Relaxed structures from a DFT study of Sc in place of Ga paired with a vacancy of N at the 180° domain wall on (10-10) in wurtzite GaN

They can include metastable forms and reference structures, such as a clean host or a free molecule. Learned potentials proposed many of the starting structures, and made any amorphous part.

The defect with the wall at one place (Ga107N107Sc, charge +1), relaxed in r2SCAN+rVV10:
215
Lattice="10.3488 0 0 0 9.5308 0 0.0003 1.5883 24.8542" pbc="T T T"
N 2.851 2.296 0.969
Ga 4.83 2.296 0.982
N 8.024 2.296 0.969
Ga 10.004 2.296 0.985
N 2.851 5.473 0.969
Ga 4.83 5.473 0.982
N 8.024 5.473 0.971
Ga 10.003 5.473 0.988
N 2.851 8.65 0.969
Ga 4.83 8.65 0.982
N 8.024 8.65 0.969
Ga 10.004 8.65 0.985
Ga 2.223 0.707 1.848
Ga 7.396 0.708 1.848
Ga 2.223 3.884 1.848
Ga 7.396 3.884 1.849
Ga 2.223 7.061 1.848
Ga 7.396 7.062 1.849
N 0.283 0.708 1.866
N 5.457 0.708 1.864
N 0.283 3.884 1.867
N 5.456 3.884 1.864
N 0.283 7.062 1.866
N 5.456 7.061 1.864
N 2.859 0.707 3.692
Ga 4.805 0.708 3.702
N 8.033 0.708 3.692
Ga 9.98 0.707 3.703
N 2.859 3.884 3.692
Ga 4.805 3.884 3.702
N 8.033 3.884 3.692
Ga 9.98 3.884 3.704
N 2.859 7.061 3.692
Ga 4.805 7.061 3.702
N 8.033 7.061 3.692
Ga 9.979 7.062 3.703
N 0.271 2.296 4.611
Ga 2.217 2.296 4.596
N 5.445 2.296 4.61
Ga 7.391 2.296 4.596
N 0.271 5.473 4.61
Ga 2.217 5.473 4.596
N 5.445 5.473 4.609
Ga 7.391 5.473 4.595
N 0.271 8.65 4.611
Ga 2.217 8.65 4.596
N 5.445 8.65 4.609
Ga 7.391 8.65 4.595
N 2.865 2.296 6.439
Ga 4.805 2.296 6.449
N 8.039 2.296 6.438
Ga 9.979 2.296 6.45
N 2.865 5.473 6.439
Ga 4.804 5.473 6.449
N 8.039 5.473 6.437
Ga 9.979 5.473 6.449
N 2.865 8.649 6.439
Ga 4.804 8.65 6.449
N 8.039 8.65 6.437
Ga 9.979 8.649 6.449
N 0.257 0.707 7.331
Ga 2.236 0.707 7.316
N 5.431 0.707 7.331
Ga 7.41 0.707 7.314
N 0.257 3.885 7.331
Ga 2.237 3.885 7.316
N 5.431 3.885 7.331
Ga 7.41 3.885 7.314
N 0.257 7.061 7.333
Ga 2.237 7.061 7.318
N 5.431 7.061 7.331
Ga 7.409 7.061 7.314
Ga 0.323 0.705 9.264
N 2.301 0.706 9.267
Ga 5.497 0.706 9.266
N 7.476 0.706 9.263
Ga 0.323 3.886 9.263
N 2.301 3.885 9.266
Ga 5.497 3.885 9.265
N 7.476 3.886 9.263
Ga 0.323 7.061 9.266
N 2.301 7.061 9.269
Ga 5.496 7.061 9.265
N 7.476 7.061 9.262
Ga 2.931 2.296 10.131
Ga 8.101 2.296 10.127
Ga 2.93 5.473 10.137
Ga 8.102 5.475 10.132
Ga 2.93 8.65 10.137
Ga 8.102 8.648 10.132
N 4.87 2.296 10.159
N 10.042 2.296 10.152
N 4.87 5.473 10.16
N 10.044 5.473 10.162
N 4.87 8.649 10.16
N 10.044 8.65 10.162
Ga 0.353 2.296 11.967
N 2.294 2.296 11.986
Ga 5.519 2.296 11.985
N 7.465 2.296 11.982
Ga 0.353 5.482 11.983
N 2.295 5.473 11.994
Ga 5.52 5.476 11.987
N 7.467 5.477 11.984
Ga 0.353 8.641 11.983
N 2.295 8.65 11.994
Ga 5.52 8.647 11.987
N 7.467 8.645 11.984
Ga 2.931 3.882 12.892
N 4.88 3.884 12.908
Ga 8.099 3.888 12.872
N 10.051 3.878 12.892
Ga 2.936 7.061 12.901
N 4.884 7.061 12.909
Ga 8.103 7.061 12.897
N 10.056 7.061 12.913
Ga 2.93 10.241 12.892
N 4.88 10.238 12.908
Ga 8.099 10.234 12.872
N 10.051 10.244 12.892
Ga 0.338 3.88 14.696
N 2.284 3.871 14.748
Ga 5.523 3.891 14.732
N 7.486 3.891 14.724
Ga 0.357 7.062 14.733
N 2.298 7.061 14.745
Ga 5.523 7.061 14.738
N 7.478 7.061 14.741
Ga 0.335 10.246 14.698
Ga 5.522 10.231 14.732
N 7.485 10.23 14.724
N 2.283 10.252 14.749
Ga 8.089 2.295 15.597
Ga 2.971 2.296 15.661
N 4.916 2.296 15.656
N 10.066 5.448 15.667
Ga 2.936 5.474 15.665
N 4.887 5.47 15.657
Ga 8.11 5.478 15.661
Ga 2.935 8.648 15.665
Ga 8.11 8.645 15.661
N 4.886 8.652 15.657
N 10.066 8.673 15.666
Sc 0.275 2.296 17.409
N 2.332 2.296 17.49
Ga 5.554 2.296 17.492
N 7.567 2.296 17.466
Ga 0.371 5.49 17.515
N 2.315 5.471 17.498
Ga 5.529 5.477 17.496
N 7.477 5.478 17.488
Ga 0.371 8.632 17.515
Ga 5.529 8.646 17.496
N 7.477 8.644 17.488
N 2.315 8.651 17.498
Ga 2.963 3.884 18.422
N 4.919 3.878 18.409
Ga 8.113 3.916 18.435
Ga 2.952 7.061 18.424
N 4.897 7.061 18.413
Ga 8.118 7.061 18.418
N 10.068 7.061 18.415
Ga 2.963 10.239 18.422
N 4.919 10.244 18.409
Ga 8.113 10.206 18.435
N 10.056 3.938 18.451
N 10.056 10.185 18.451
N 2.313 3.885 20.246
N 2.305 7.061 20.247
N 7.484 7.061 20.245
N 2.313 10.237 20.246
Ga 0.364 3.895 20.283
Ga 5.531 3.884 20.264
N 7.479 3.883 20.252
Ga 0.356 7.061 20.266
Ga 5.533 7.061 20.258
Ga 0.364 10.227 20.283
Ga 5.53 10.238 20.264
N 7.479 10.239 20.252
Ga 2.95 2.296 21.168
N 4.894 2.296 21.166
Ga 8.126 2.296 21.168
N 10.072 2.296 21.168
Ga 2.95 5.475 21.167
N 4.895 5.474 21.164
Ga 8.124 5.475 21.17
N 10.069 5.479 21.181
Ga 2.95 8.647 21.167
N 4.895 8.648 21.164
Ga 8.124 8.647 21.17
N 10.069 8.644 21.181
Ga 0.354 2.296 23.024
N 2.294 2.296 22.994
Ga 5.529 2.296 23.018
N 7.47 2.296 22.994
Ga 0.355 5.476 23.029
N 2.295 5.473 22.995
Ga 5.528 5.473 23.018
N 7.468 5.473 22.995
Ga 0.355 8.647 23.029
N 2.295 8.649 22.995
Ga 5.528 8.649 23.018
N 7.468 8.649 22.995
Ga 2.921 3.884 23.886
N 4.9 3.884 23.889
Ga 8.095 3.884 23.886
N 10.074 3.884 23.893
Ga 2.922 7.061 23.886
N 4.9 7.061 23.89
Ga 8.095 7.061 23.889
N 10.074 7.061 23.899
Ga 2.921 10.238 23.886
N 4.9 10.238 23.889
Ga 8.095 10.238 23.886
N 10.074 10.238 23.893

The defect with the wall at one place (Ga107N107Sc, charge +1), relaxed in r2SCAN+rVV10:
215
Lattice="10.3488 0 0 0 9.5308 0 0.0003 1.5883 24.8542" pbc="T T T"
N 2.868 2.295 0.968
Ga 4.847 2.295 0.971
N 8.043 2.295 0.974
Ga 10.021 2.295 0.971
N 2.868 5.47 0.969
Ga 4.847 5.471 0.971
N 8.043 5.471 0.972
Ga 10.021 5.47 0.969
N 2.868 8.65 0.969
Ga 4.847 8.649 0.971
N 8.043 8.649 0.972
Ga 10.021 8.65 0.969
Ga 2.241 0.708 1.837
Ga 7.413 0.706 1.842
Ga 2.241 3.881 1.837
Ga 7.413 3.883 1.842
Ga 2.243 7.06 1.833
Ga 7.412 7.06 1.836
N 0.3 0.706 1.868
N 5.474 0.706 1.866
N 0.3 3.883 1.868
N 5.474 3.883 1.866
N 0.302 7.06 1.858
N 5.474 7.06 1.864
N 2.877 0.71 3.689
Ga 4.824 0.709 3.692
N 8.049 0.706 3.7
Ga 9.99 0.715 3.688
N 2.877 3.879 3.689
Ga 4.824 3.88 3.692
N 8.049 3.883 3.7
Ga 9.99 3.874 3.688
N 2.879 7.06 3.687
Ga 4.825 7.06 3.691
N 8.049 7.06 3.692
Ga 9.99 7.06 3.673
N 0.288 2.295 4.619
Ga 2.241 2.295 4.602
N 5.46 2.295 4.614
Ga 7.407 2.294 4.606
N 0.293 5.477 4.598
Ga 2.245 5.468 4.578
N 5.464 5.471 4.613
Ga 7.413 5.474 4.597
N 0.293 8.643 4.598
N 5.464 8.648 4.613
Ga 7.413 8.646 4.597
Ga 2.245 8.652 4.578
N 2.866 2.294 6.447
Ga 4.821 2.294 6.444
Ga 9.986 2.295 6.439
N 2.858 5.464 6.43
Ga 4.821 5.465 6.437
Ga 10.007 5.478 6.403
Ga 10.007 8.642 6.403
N 2.858 8.655 6.43
Ga 4.821 8.655 6.437
N 8.046 2.295 6.45
N 8.06 5.485 6.454
N 8.06 8.635 6.454
Ga 2.253 7.06 7.302
N 0.278 0.682 7.372
Ga 2.234 0.711 7.367
N 5.457 0.703 7.362
Ga 7.408 0.708 7.37
N 0.278 3.907 7.372
Ga 2.234 3.878 7.367
N 5.457 3.886 7.362
Ga 7.408 3.881 7.37
N 5.427 7.06 7.361
Ga 7.373 7.06 7.367
Sc 10.07 7.06 9.115
N 2.867 0.711 9.193
Ga 4.815 0.71 9.202
N 8.028 0.705 9.204
Ga 9.973 0.724 9.22
N 2.867 3.878 9.193
Ga 4.815 3.879 9.202
N 8.029 3.884 9.204
Ga 9.973 3.865 9.22
N 2.776 7.06 9.172
Ga 4.789 7.06 9.198
N 8.012 7.06 9.196
N 0.276 2.294 10.12
Ga 2.225 2.294 10.123
N 5.447 2.294 10.118
Ga 7.392 2.294 10.13
Ga 2.231 5.44 10.141
N 5.425 5.477 10.114
Ga 7.381 5.472 10.127
N 5.425 8.643 10.114
Ga 7.381 8.648 10.127
Ga 2.231 8.68 10.141
N 0.288 5.418 10.156
N 0.288 8.701 10.156
N 2.86 2.294 11.951
Ga 4.811 2.294 11.963
N 8.039 2.294 11.953
Ga 9.988 2.294 11.972
N 2.865 5.473 11.958
Ga 4.813 5.471 11.97
N 8.031 5.47 11.952
Ga 9.98 5.461 11.988
N 2.865 8.647 11.958
Ga 4.813 8.648 11.97
N 8.031 8.649 11.952
Ga 9.98 8.659 11.988
N 0.275 3.877 12.886
Ga 2.22 3.881 12.875
N 5.449 3.882 12.87
Ga 7.394 3.881 12.873
N 0.272 7.06 12.874
Ga 2.218 7.06 12.874
N 5.45 7.06 12.872
Ga 7.394 7.06 12.873
N 0.275 10.243 12.886
Ga 2.22 10.239 12.875
N 5.449 10.238 12.87
Ga 7.394 10.239 12.873
N 2.876 3.882 14.701
Ga 4.816 3.882 14.723
N 8.049 3.883 14.701
Ga 9.989 3.88 14.734
N 2.874 7.06 14.7
Ga 4.815 7.06 14.724
N 8.05 7.06 14.7
Ga 9.99 7.06 14.729
N 2.876 10.237 14.701
Ga 4.816 10.237 14.723
N 8.049 10.237 14.701
Ga 9.989 10.24 14.734
N 0.27 2.294 15.605
Ga 2.249 2.294 15.594
N 5.444 2.294 15.596
Ga 7.422 2.294 15.592
N 0.27 5.471 15.599
Ga 2.249 5.471 15.592
N 5.444 5.471 15.595
Ga 7.423 5.471 15.591
N 0.27 8.648 15.599
Ga 2.249 8.649 15.592
N 5.444 8.648 15.595
Ga 7.423 8.648 15.591
Ga 0.341 2.294 17.548
N 2.32 2.294 17.531
Ga 5.514 2.294 17.542
N 7.493 2.294 17.529
Ga 0.34 5.472 17.544
N 2.32 5.471 17.529
Ga 5.514 5.471 17.542
N 7.493 5.471 17.528
Ga 0.34 8.648 17.545
N 2.319 8.648 17.529
Ga 5.514 8.648 17.542
N 7.493 8.648 17.529
Ga 2.948 3.883 18.408
N 4.888 3.883 18.424
Ga 8.121 3.883 18.408
N 10.061 3.884 18.426
Ga 2.948 7.06 18.408
N 4.887 7.06 18.424
Ga 8.121 7.06 18.408
N 10.061 7.06 18.425
Ga 2.948 10.236 18.409
N 4.888 10.236 18.424
Ga 8.121 10.237 18.408
N 10.061 10.236 18.427
Ga 0.364 3.883 20.263
N 2.311 3.883 20.252
Ga 5.539 3.883 20.262
N 7.485 3.883 20.252
Ga 0.364 7.06 20.263
N 2.311 7.06 20.252
Ga 5.539 7.06 20.262
N 7.485 7.06 20.252
Ga 0.364 10.236 20.264
N 2.311 10.236 20.252
Ga 5.539 10.237 20.262
N 7.485 10.237 20.252
Ga 2.953 2.295 21.155
N 4.899 2.295 21.169
Ga 8.127 2.295 21.156
N 10.073 2.295 21.17
Ga 2.953 5.472 21.155
N 4.899 5.472 21.169
Ga 8.127 5.471 21.156
N 10.073 5.471 21.17
Ga 2.953 8.648 21.155
N 4.899 8.648 21.169
Ga 8.127 8.648 21.156
N 10.073 8.648 21.171
Ga 0.365 2.295 23.009
N 2.305 2.295 22.997
Ga 5.54 2.295 23.009
N 7.479 2.295 22.998
Ga 0.365 5.471 23.009
N 2.305 5.471 22.997
Ga 5.54 5.471 23.009
N 7.479 5.471 22.998
Ga 0.365 8.648 23.009
N 2.305 8.648 22.998
Ga 5.54 8.648 23.009
N 7.479 8.648 22.998
Ga 2.935 3.883 23.873
N 4.913 3.883 23.891
Ga 8.107 3.883 23.877
N 10.087 3.883 23.892
Ga 2.935 7.059 23.874
N 4.913 7.06 23.891
Ga 8.107 7.059 23.876
N 10.087 7.059 23.891
Ga 2.935 10.237 23.874
N 4.913 10.237 23.891
Ga 8.107 10.237 23.876
N 10.087 10.237 23.89

The defect with the wall at one place (Ga107N107Sc, charge +1), relaxed in r2SCAN+rVV10:
215
Lattice="10.3488 0 0 0 9.5308 0 0.0003 1.5883 24.8542" pbc="T T T"
N 2.851 2.295 0.97
Ga 4.83 2.295 0.973
N 8.024 2.295 0.965
Ga 10.004 2.295 0.972
N 2.851 5.471 0.97
Ga 4.83 5.471 0.973
N 8.024 5.471 0.965
Ga 10.004 5.471 0.972
N 2.85 8.648 0.969
Ga 4.83 8.648 0.973
N 8.025 8.648 0.966
Ga 10.004 8.648 0.972
Ga 2.222 0.706 1.84
Ga 7.395 0.707 1.835
Ga 2.222 3.883 1.842
Ga 7.395 3.883 1.835
Ga 2.222 7.059 1.84
Ga 7.395 7.059 1.835
N 0.282 0.707 1.861
N 5.455 0.706 1.863
N 0.282 3.883 1.863
N 5.455 3.883 1.864
N 0.282 7.059 1.861
N 5.455 7.06 1.863
N 2.856 0.707 3.694
Ga 4.802 0.707 3.693
N 8.031 0.707 3.687
Ga 9.977 0.708 3.689
N 2.855 3.883 3.697
Ga 4.802 3.883 3.694
N 8.032 3.883 3.686
Ga 9.978 3.883 3.692
N 2.856 7.059 3.694
Ga 4.802 7.059 3.693
N 8.031 7.058 3.687
Ga 9.977 7.057 3.689
N 0.268 2.294 4.611
Ga 2.215 2.294 4.593
N 5.44 2.295 4.61
Ga 7.386 2.297 4.581
N 0.268 5.472 4.611
Ga 2.215 5.472 4.593
N 5.44 5.471 4.61
Ga 7.386 5.469 4.581
N 0.27 8.648 4.599
Ga 2.217 8.648 4.588
N 5.44 8.648 4.609
Ga 7.385 8.648 4.577
N 2.858 2.291 6.447
Ga 4.801 2.296 6.445
N 8.035 2.3 6.429
Ga 9.97 2.303 6.439
N 2.858 5.475 6.447
Ga 4.801 5.47 6.445
N 8.035 5.466 6.429
Ga 9.97 5.463 6.439
N 2.861 8.648 6.443
Ga 4.803 8.648 6.443
N 8.034 8.648 6.426
Ga 9.969 8.648 6.418
N 0.246 0.7 7.32
Ga 2.231 0.702 7.319
N 5.432 0.707 7.33
Ga 7.406 0.71 7.289
N 0.253 3.883 7.338
Ga 2.236 3.883 7.322
N 5.426 3.883 7.333
Ga 7.403 3.883 7.313
N 0.246 7.066 7.32
Ga 2.231 7.064 7.319
N 5.432 7.059 7.33
Ga 7.406 7.056 7.289
Ga 0.281 0.682 9.234
N 7.503 0.713 9.242
Ga 0.281 7.084 9.234
N 7.503 7.053 9.242
N 2.267 0.687 9.283
Ga 5.503 0.711 9.26
Ga 0.327 3.883 9.27
N 2.298 3.883 9.273
Ga 5.49 3.883 9.268
N 7.478 3.883 9.262
N 2.267 7.079 9.283
Ga 5.503 7.055 9.26
Ga 8.102 2.303 10.15
Ga 8.102 5.463 10.15
Ga 8.104 8.648 10.073
Ga 2.922 2.292 10.154
N 4.868 2.288 10.155
N 10.047 2.271 10.171
Ga 2.922 5.474 10.154
N 4.868 5.478 10.155
N 10.047 5.495 10.171
Ga 2.963 8.648 10.153
N 4.902 8.648 10.153
Sc 0.283 8.648 11.912
Ga 0.372 2.311 12.019
N 2.313 2.293 11.998
Ga 5.528 2.298 11.998
N 7.473 2.299 11.984
Ga 0.372 5.455 12.019
N 2.313 5.473 11.998
Ga 5.528 5.468 11.998
N 7.473 5.466 11.984
N 2.336 8.648 11.994
Ga 5.562 8.648 11.99
N 7.575 8.648 11.952
Ga 2.947 3.883 12.921
N 4.893 3.883 12.908
Ga 8.114 3.883 12.913
N 10.065 3.883 12.912
Ga 8.111 7.029 12.928
N 10.056 7.008 12.948
Ga 2.962 7.061 12.921
N 4.92 7.067 12.904
Ga 2.962 10.236 12.921
N 4.92 10.229 12.904
Ga 8.111 10.268 12.928
N 10.056 10.289 12.948
N 2.305 3.883 14.746
N 7.484 3.883 14.742
N 2.314 7.059 14.746
N 7.48 7.062 14.747
N 2.314 10.238 14.746
N 7.48 10.235 14.747
Ga 0.357 3.883 14.762
Ga 5.534 3.883 14.753
Ga 0.366 7.049 14.779
Ga 5.533 7.06 14.759
Ga 0.366 10.247 14.779
Ga 5.533 10.236 14.759
Ga 2.946 2.297 15.673
N 4.894 2.296 15.66
Ga 8.12 2.296 15.673
N 10.068 2.3 15.677
Ga 2.946 5.469 15.673
N 4.894 5.47 15.66
Ga 8.12 5.47 15.673
N 10.068 5.466 15.677
Ga 2.946 8.648 15.674
N 4.894 8.648 15.663
Ga 8.123 8.648 15.671
N 10.072 8.648 15.666
Ga 0.356 2.297 17.516
N 2.305 2.295 17.499
Ga 5.529 2.295 17.504
N 7.478 2.295 17.497
Ga 0.356 5.468 17.516
N 2.305 5.471 17.499
Ga 5.529 5.471 17.504
N 7.478 5.471 17.497
Ga 0.356 8.648 17.511
N 2.304 8.648 17.499
Ga 5.53 8.648 17.505
N 7.48 8.648 17.496
Ga 2.943 3.883 18.421
N 4.891 3.883 18.413
Ga 8.116 3.883 18.419
N 10.064 3.883 18.423
Ga 2.943 7.06 18.419
N 4.891 7.06 18.413
Ga 8.117 7.06 18.418
N 10.065 7.06 18.417
Ga 2.943 10.237 18.419
N 4.891 10.237 18.413
Ga 8.117 10.237 18.418
N 10.065 10.237 18.417
N 7.475 3.883 20.248
N 2.301 7.06 20.249
N 7.475 7.06 20.247
N 2.301 10.237 20.249
N 7.475 10.237 20.247
Ga 0.352 3.883 20.26
N 2.301 3.883 20.25
Ga 5.526 3.883 20.255
Ga 0.352 7.06 20.257
Ga 5.526 7.06 20.254
Ga 0.352 10.237 20.257
Ga 5.526 10.237 20.254
Ga 2.944 2.294 21.16
N 4.889 2.294 21.165
Ga 8.118 2.294 21.158
N 10.063 2.294 21.168
Ga 2.944 5.472 21.16
N 4.889 5.472 21.165
Ga 8.118 5.472 21.158
N 10.063 5.472 21.168
Ga 2.944 8.648 21.16
N 4.889 8.648 21.165
Ga 8.118 8.648 21.158
N 10.063 8.648 21.167
Ga 0.351 2.294 23.011
N 2.291 2.294 22.995
Ga 5.525 2.294 23.009
N 7.465 2.294 22.993
Ga 0.351 5.472 23.01
N 2.291 5.471 22.995
Ga 5.525 5.471 23.009
N 7.465 5.471 22.993
Ga 0.351 8.648 23.01
N 2.291 8.648 22.995
Ga 5.525 8.648 23.009
N 7.465 8.648 22.993
Ga 2.919 3.883 23.878
N 4.898 3.883 23.889
Ga 8.094 3.883 23.875
N 10.073 3.883 23.888
Ga 2.919 7.06 23.878
N 4.898 7.06 23.889
Ga 8.094 7.06 23.875
N 10.073 7.06 23.889
Ga 2.919 10.237 23.878
N 4.898 10.237 23.889
Ga 8.094 10.237 23.876
N 10.073 10.236 23.889

The defect with the wall at one place (Ga107N107Sc, charge +1), relaxed in r2SCAN+rVV10:
215
Lattice="10.3488 0 0 0 9.5308 0 0.0003 1.5883 24.8542" pbc="T T T"
N 2.86 2.295 0.968
Ga 4.838 2.295 0.971
N 8.034 2.295 0.97
Ga 10.013 2.296 0.973
N 2.86 5.471 0.968
Ga 4.838 5.471 0.971
N 8.034 5.471 0.97
Ga 10.013 5.471 0.973
N 2.859 8.649 0.968
Ga 4.838 8.649 0.971
N 8.034 8.648 0.971
Ga 10.013 8.648 0.974
Ga 2.233 0.707 1.839
Ga 7.407 0.707 1.842
Ga 2.233 3.883 1.841
Ga 7.407 3.883 1.843
Ga 2.233 7.059 1.839
Ga 7.407 7.059 1.842
N 0.293 0.707 1.861
N 5.467 0.706 1.86
N 0.293 3.883 1.865
N 5.467 3.883 1.861
N 0.293 7.059 1.861
N 5.467 7.06 1.86
N 2.874 0.708 3.689
Ga 4.819 0.707 3.69
N 8.048 0.708 3.692
Ga 9.993 0.709 3.689
N 2.873 3.883 3.69
Ga 4.819 3.883 3.691
N 8.048 3.883 3.693
Ga 9.993 3.883 3.694
N 2.874 7.058 3.689
Ga 4.819 7.059 3.69
N 8.048 7.058 3.692
Ga 9.993 7.057 3.689
N 0.288 2.294 4.613
Ga 2.238 2.296 4.594
N 5.463 2.294 4.608
Ga 7.412 2.295 4.597
N 0.288 5.472 4.614
Ga 2.238 5.47 4.594
N 5.463 5.472 4.608
Ga 7.412 5.471 4.597
N 0.291 8.648 4.597
Ga 2.24 8.648 4.587
N 5.463 8.648 4.604
Ga 7.411 8.648 4.59
N 2.877 2.297 6.441
Ga 4.828 2.297 6.435
N 8.051 2.296 6.446
Ga 9.997 2.3 6.44
N 2.877 5.469 6.441
Ga 4.828 5.469 6.435
N 8.051 5.47 6.446
Ga 9.997 5.466 6.44
N 2.882 8.648 6.435
Ga 4.831 8.648 6.431
N 8.053 8.648 6.438
Ga 9.998 8.648 6.413
N 0.294 0.696 7.348
Ga 2.24 0.706 7.324
Ga 7.412 0.706 7.336
Ga 2.235 3.883 7.345
N 0.294 7.07 7.348
Ga 2.24 7.06 7.324
Ga 7.412 7.06 7.336
N 5.466 0.705 7.357
N 0.288 3.883 7.369
N 5.46 3.883 7.36
Ga 7.405 3.883 7.351
N 5.466 7.061 7.357
Ga 10.018 0.647 9.169
N 2.88 0.711 9.178
Ga 4.839 0.717 9.188
N 8.071 0.697 9.191
N 2.875 3.883 9.191
Ga 4.822 3.883 9.196
N 8.058 3.883 9.197
Ga 9.991 3.883 9.199
Ga 4.839 7.049 9.188
N 2.88 7.055 9.178
N 8.071 7.069 9.191
Ga 10.018 7.12 9.169
N 0.267 2.254 10.085
Ga 2.25 2.298 10.078
N 5.449 2.294 10.079
Ga 7.434 2.294 10.083
N 0.267 5.512 10.085
Ga 2.25 5.468 10.078
N 5.449 5.472 10.079
Ga 7.434 5.472 10.083
Ga 2.378 8.648 10.063
N 5.435 8.648 10.09
Ga 7.404 8.648 10.055
Sc 0.095 8.648 11.899
Ga 0.334 2.31 12.045
N 2.309 2.298 12.014
Ga 5.489 2.296 12.025
N 7.466 2.3 12.021
Ga 0.334 5.456 12.045
N 2.309 5.468 12.014
Ga 5.489 5.471 12.025
N 7.466 5.466 12.021
N 2.202 8.649 11.953
Ga 5.532 8.648 12.032
N 7.574 8.648 12.002
Ga 2.934 3.883 12.913
N 4.869 3.883 12.912
Ga 8.1 3.883 12.912
N 10.041 3.883 12.915
Ga 8.083 7.021 12.943
Ga 2.907 7.067 12.889
N 4.861 7.074 12.901
Ga 2.907 10.23 12.889
N 4.862 10.223 12.901
Ga 8.083 10.276 12.943
N 10.022 6.995 12.968
N 10.022 10.302 12.968
N 2.284 3.883 14.741
N 7.466 3.883 14.747
N 2.29 7.065 14.73
N 2.29 10.232 14.73
Ga 0.338 3.883 14.768
Ga 5.519 3.883 14.758
Ga 0.344 7.051 14.787
Ga 5.501 7.061 14.762
N 7.447 7.06 14.759
Ga 0.344 10.246 14.787
Ga 5.501 10.236 14.762
N 7.447 10.237 14.759
Ga 2.923 2.295 15.662
N 4.871 2.296 15.659
Ga 8.098 2.297 15.678
N 10.048 2.301 15.682
Ga 2.923 5.471 15.662
N 4.871 5.47 15.659
Ga 8.098 5.469 15.678
N 10.048 5.465 15.682
Ga 2.921 8.648 15.668
N 4.868 8.648 15.664
Ga 8.094 8.648 15.676
N 10.045 8.648 15.67
Ga 0.34 2.298 17.518
N 2.289 2.293 17.493
Ga 5.513 2.295 17.505
N 7.461 2.295 17.503
Ga 0.34 5.468 17.518
N 2.289 5.473 17.493
Ga 5.513 5.471 17.505
N 7.461 5.471 17.503
Ga 0.337 8.648 17.514
N 2.286 8.649 17.494
Ga 5.513 8.648 17.507
N 7.462 8.648 17.502
Ga 2.929 3.883 18.414
N 4.876 3.883 18.413
Ga 8.102 3.883 18.424
N 10.05 3.883 18.426
Ga 2.928 7.06 18.416
N 4.876 7.06 18.413
Ga 8.102 7.059 18.422
N 10.05 7.06 18.42
Ga 2.928 10.237 18.416
N 4.876 10.237 18.413
Ga 8.102 10.238 18.422
N 10.051 10.237 18.42
N 2.293 3.883 20.246
N 2.292 7.06 20.247
N 2.292 10.237 20.247
Ga 0.343 3.883 20.262
Ga 5.517 3.883 20.253
N 7.466 3.883 20.253
Ga 0.343 7.06 20.258
Ga 5.517 7.06 20.254
N 7.466 7.06 20.252
Ga 0.343 10.237 20.259
Ga 5.517 10.237 20.254
N 7.466 10.237 20.252
Ga 2.938 2.295 21.158
N 4.883 2.295 21.165
Ga 8.112 2.294 21.162
N 10.057 2.294 21.17
Ga 2.938 5.471 21.157
N 4.883 5.471 21.164
Ga 8.112 5.472 21.162
N 10.057 5.472 21.169
Ga 2.938 8.648 21.158
N 4.883 8.648 21.165
Ga 8.112 8.648 21.161
N 10.057 8.648 21.169
Ga 0.35 2.294 23.011
N 2.291 2.295 22.994
Ga 5.525 2.295 23.007
N 7.465 2.294 22.998
Ga 0.351 5.472 23.01
N 2.291 5.471 22.994
Ga 5.525 5.471 23.007
N 7.465 5.471 22.997
Ga 0.35 8.648 23.01
N 2.291 8.648 22.995
Ga 5.525 8.648 23.007
N 7.465 8.648 22.997
Ga 2.921 3.883 23.877
N 4.899 3.883 23.886
Ga 8.095 3.883 23.88
N 10.074 3.883 23.889
Ga 2.921 7.06 23.877
N 4.899 7.06 23.886
Ga 8.095 7.06 23.88
N 10.074 7.06 23.889
Ga 2.921 10.237 23.877
N 4.899 10.237 23.887
Ga 8.095 10.237 23.88
N 10.074 10.237 23.89
